Relaxed structures: Fm-3m RbBr(100) on Fm-3m YN(100)

1 cell of RbBr(100) on 2 of YN(100), with [01-1] along [001]; the film is strained by +0.8% and +0.8% in the plane and +0.1% along its normal. The learned potential PET-MAD placed the film on the substrate, for up to three pairs of terminations. DFT then relaxed up to 6 Å on each side of the interface, with the rest of the substrate held and the rest of the film rigid, and the same atoms of each slab alone.

The interface (6 Br, 20 N, 6 Rb and 20 Y atoms), relaxed in r2SCAN+rVV10:
52
Lattice="3.4554 3.4554 0 -3.4554 3.4554 0 0 0 56" pbc="T T F"
N -0.005 3.452 6.803
N 3.451 3.452 6.803
Y -1.728 5.181 6.766
Y 1.728 5.181 6.766
N 1.723 1.727 9.13
Y -3.452 3.456 9.148
Y 0.003 3.456 9.148
N 1.723 5.182 9.13
N 0 0 11.601
Y -1.728 1.728 11.601
Y 1.728 1.728 11.601
N 0 3.455 11.601
Y 0 0 14.044
N -1.728 1.728 14.044
N 1.728 1.728 14.044
Y 0 3.455 14.044
N 0 0 16.487
Y -1.728 1.728 16.487
Y 1.728 1.728 16.487
N 0 3.455 16.487
Y 0 0 18.931
N -1.728 1.728 18.931
N 1.728 1.728 18.931
Y 0 3.455 18.931
N 0 0 21.374
Y -1.728 1.728 21.374
Y 1.728 1.728 21.374
N 0 3.455 21.374
Y 0 0 23.817
N -1.728 1.728 23.817
N 1.728 1.728 23.817
Y 0 3.455 23.817
Y -1.728 1.728 26.266
Y 1.728 1.728 26.266
N 0 3.455 26.283
N 3.454 3.456 26.27
N -1.731 1.733 28.614
Y 0.001 3.455 28.581
N -1.729 5.181 28.614
Y 3.454 3.456 28.738
Br 3.363 3.484 32.022
Rb -0.109 3.489 32.092
Br -0.115 3.494 35.461
Rb 3.341 3.494 35.458
Rb -0.121 3.497 38.881
Br 3.335 3.497 38.881
Br -0.121 3.497 42.314
Rb 3.335 3.497 42.314
Br 3.33 3.496 45.749
Rb -0.109 3.505 45.756
Br -0.121 3.495 49.172
Rb 3.335 3.496 49.171

The strained slab of Fm-3m RbBr(100) alone (6 Br and 6 Rb atoms), relaxed in r2SCAN+rVV10:
12
Lattice="3.4554 3.4554 0 -3.4554 3.4554 0 0 0 30.24" pbc="T T F"
Br 3.293 3.515 6.546
Rb -0.162 3.512 6.553
Br -0.147 3.499 9.966
Rb 3.309 3.497 9.958
Rb -0.127 3.5 13.403
Br 3.328 3.5 13.403
Br -0.127 3.5 16.836
Rb 3.328 3.5 16.836
Rb -0.115 3.508 20.278
Br 3.323 3.499 20.27
Br -0.127 3.498 23.694
Rb 3.329 3.499 23.693
